Relaxed structures: Fm-3m NbC(100) on P63/mmc Er(0001)

8 cells of NbC(100) on 7 of Er(0001), with [01-1] along [1-100]; the film is strained by −1.3% and −2.3% in the plane and +0.7% along its normal. The learned potential PET-MAD placed the film on the substrate, for up to three pairs of terminations. DFT then relaxed up to 6 Å on each side of the interface, with the rest of the substrate held and the rest of the film rigid, and the same atoms of each slab alone.

The interface (48 C, 35 Er and 48 Nb atoms), relaxed in r2SCAN+rVV10:
131
Lattice="0 6.1808 0 -12.4897 -3.0904 0 0 0 38.4" pbc="T T F"
Er -10.705 -2.074 6.522
Er -8.921 1.017 6.522
Er -5.352 1.017 6.522
Er -1.784 1.017 6.522
Er -7.136 4.107 6.522
Er -3.568 4.107 6.522
Er 0 4.107 6.522
Er -8.921 -1.033 9.296
Er -5.352 -1.033 9.296
Er -10.705 2.058 9.296
Er -7.136 2.058 9.296
Er -3.568 2.058 9.296
Er 0.001 2.057 9.296
Er -1.784 5.148 9.296
Er -10.705 -2.06 12.184
Er -8.921 1.03 12.184
Er -5.353 1.03 12.184
Er -1.784 1.03 12.184
Er -7.137 4.12 12.184
Er -3.568 4.121 12.184
Er 0 4.12 12.184
Er -8.962 -0.98 14.921
Er -5.402 -0.985 14.928
Er -10.653 2.106 14.927
Er -7.092 2.112 14.92
Er -3.553 2.084 14.927
Er -0.011 2.084 14.926
Er -1.784 5.169 14.925
Er -10.87 -2.125 17.829
Er -8.649 0.938 17.803
Er -12.345 0.962 17.786
Er -5.179 0.958 17.828
Er -1.778 0.982 17.84
Er -7.404 4.028 17.804
Er -3.716 4.048 17.789
C -1.774 4.041 19.822
C -11.152 0.953 20.04
C -4.884 4.043 20.048
C -11.152 -2.139 20.231
C -8.027 0.949 20.178
C -4.885 0.95 20.229
C -1.773 0.954 20.233
C -8.011 4.041 20.181
Nb -9.592 -0.593 20.427
Nb -6.447 -0.595 20.425
Nb -3.319 -0.593 20.435
Nb -9.589 2.496 20.424
Nb -6.448 2.497 20.424
Nb -3.327 2.499 20.435
Nb -0.226 2.5 20.434
Nb -0.221 5.588 20.437
C -9.582 -0.593 22.536
C -6.457 -0.589 22.535
C -3.334 -0.588 22.542
Nb -8.018 0.952 22.549
C -9.58 2.502 22.536
C -6.456 2.497 22.535
C -3.333 2.496 22.539
C -0.215 2.496 22.539
C -0.213 5.594 22.542
Nb -11.15 -2.137 22.567
Nb -11.146 0.956 22.559
Nb -4.886 0.953 22.566
Nb -1.773 0.952 22.574
Nb -8.02 4.045 22.55
Nb -4.892 4.046 22.558
Nb -1.774 4.046 22.601
C -11.139 -2.136 24.816
Nb -9.579 -0.59 24.768
Nb -6.457 -0.59 24.767
Nb -3.337 -0.588 24.765
C -11.14 0.954 24.8
C -8.018 0.953 24.806
C -4.899 0.955 24.816
C -1.774 0.955 24.821
Nb -9.579 2.501 24.77
Nb -6.459 2.5 24.771
Nb -3.338 2.496 24.767
Nb -0.211 2.496 24.766
C -8.018 4.045 24.806
C -4.897 4.044 24.801
C -1.774 4.044 24.8
Nb -0.21 5.593 24.766
Nb -11.14 -2.134 27.039
C -9.579 -0.589 27.039
C -6.456 -0.589 27.039
C -3.334 -0.589 27.039
Nb -11.14 0.956 27.039
Nb -8.017 0.956 27.039
Nb -4.895 0.956 27.039
Nb -1.773 0.956 27.039
C -9.579 2.501 27.039
C -6.456 2.501 27.039
C -3.334 2.501 27.039
C -0.211 2.501 27.039
Nb -8.017 4.047 27.039
Nb -4.895 4.047 27.039
Nb -1.773 4.047 27.039
C -0.211 5.592 27.039
Nb -9.579 -0.59 29.242
Nb -6.457 -0.59 29.242
Nb -3.334 -0.59 29.242
Nb -9.579 2.501 29.242
Nb -6.457 2.501 29.242
Nb -3.334 2.501 29.242
Nb -0.212 2.501 29.242
Nb -0.212 5.591 29.242
C -11.14 -2.135 29.3
C -11.14 0.956 29.3
C -8.017 0.956 29.3
C -4.895 0.956 29.3
C -1.772 0.956 29.3
C -8.017 4.046 29.3
C -4.895 4.046 29.3
C -1.772 4.046 29.3
Nb -11.137 -2.132 31.384
Nb -11.137 0.958 31.384
Nb -8.015 0.958 31.384
Nb -4.892 0.958 31.384
Nb -1.77 0.958 31.384
Nb -8.015 4.048 31.384
Nb -4.892 4.049 31.384
Nb -1.77 4.048 31.384
C -9.576 -0.588 31.616
C -6.454 -0.588 31.616
C -3.331 -0.588 31.616
C -9.576 2.502 31.616
C -6.454 2.502 31.616
C -3.331 2.502 31.616
C -0.209 2.502 31.616
C -0.209 5.593 31.616

The strained slab of Fm-3m NbC(100) alone (48 C and 48 Nb atoms), relaxed in r2SCAN+rVV10:
96
Lattice="0 6.1808 0 -12.4897 -3.0904 0 0 0 25.6" pbc="T T F"
C -11.14 -2.091 7.131
C -11.14 1 7.131
C -8.018 1 7.131
C -4.895 1 7.131
C -1.773 1 7.13
C -8.018 4.09 7.131
C -4.895 4.09 7.131
C -1.773 4.09 7.131
Nb -9.579 -0.545 7.324
Nb -6.456 -0.545 7.324
Nb -3.334 -0.545 7.324
Nb -9.579 2.545 7.324
Nb -6.456 2.545 7.324
Nb -3.334 2.545 7.324
Nb -0.211 2.545 7.324
Nb -0.211 5.636 7.324
C -9.579 -0.545 9.406
C -6.456 -0.545 9.406
C -3.334 -0.545 9.406
C -9.579 2.545 9.406
C -6.456 2.545 9.406
C -3.334 2.545 9.406
C -0.211 2.545 9.406
C -0.212 5.635 9.406
Nb -11.14 -2.091 9.479
Nb -11.14 1 9.479
Nb -8.018 1 9.479
Nb -4.895 1 9.479
Nb -1.773 1 9.479
Nb -8.018 4.09 9.479
Nb -4.895 4.09 9.479
Nb -1.773 4.09 9.479
C -11.14 -2.091 11.713
Nb -9.578 -0.546 11.655
Nb -6.456 -0.545 11.655
Nb -3.334 -0.545 11.655
C -11.14 1 11.713
C -8.017 1 11.713
C -4.895 1 11.713
C -1.773 1 11.713
Nb -9.579 2.545 11.655
Nb -6.456 2.545 11.655
Nb -3.334 2.545 11.655
Nb -0.212 2.545 11.655
C -8.017 4.09 11.713
C -4.895 4.09 11.713
C -1.773 4.09 11.713
Nb -0.211 5.635 11.655
Nb -11.14 -2.091 13.938
C -9.579 -0.545 13.938
C -6.456 -0.545 13.938
C -3.334 -0.545 13.938
Nb -11.14 1 13.938
Nb -8.017 1 13.938
Nb -4.895 1 13.938
Nb -1.772 1 13.938
C -9.579 2.545 13.938
C -6.456 2.545 13.938
C -3.334 2.545 13.938
C -0.211 2.545 13.938
Nb -8.017 4.09 13.938
Nb -4.895 4.09 13.938
Nb -1.772 4.09 13.938
C -0.211 5.635 13.938
Nb -9.579 -0.546 16.141
Nb -6.457 -0.546 16.141
Nb -3.334 -0.546 16.141
Nb -9.579 2.544 16.141
Nb -6.457 2.544 16.141
Nb -3.334 2.544 16.141
Nb -0.212 2.544 16.141
Nb -0.212 5.635 16.141
C -11.14 -2.091 16.2
C -11.14 0.999 16.2
C -8.017 0.999 16.2
C -4.895 0.999 16.2
C -1.772 0.999 16.2
C -8.017 4.09 16.2
C -4.895 4.09 16.2
C -1.772 4.09 16.2
Nb -11.137 -2.089 18.283
Nb -11.137 1.002 18.283
Nb -8.015 1.002 18.283
Nb -4.892 1.002 18.283
Nb -1.77 1.002 18.283
Nb -8.015 4.092 18.283
Nb -4.892 4.092 18.283
Nb -1.77 4.092 18.283
C -9.576 -0.544 18.515
C -6.454 -0.544 18.515
C -3.331 -0.544 18.515
C -9.576 2.546 18.515
C -6.454 2.546 18.515
C -3.331 2.546 18.515
C -0.209 2.546 18.515
C -0.209 5.636 18.515
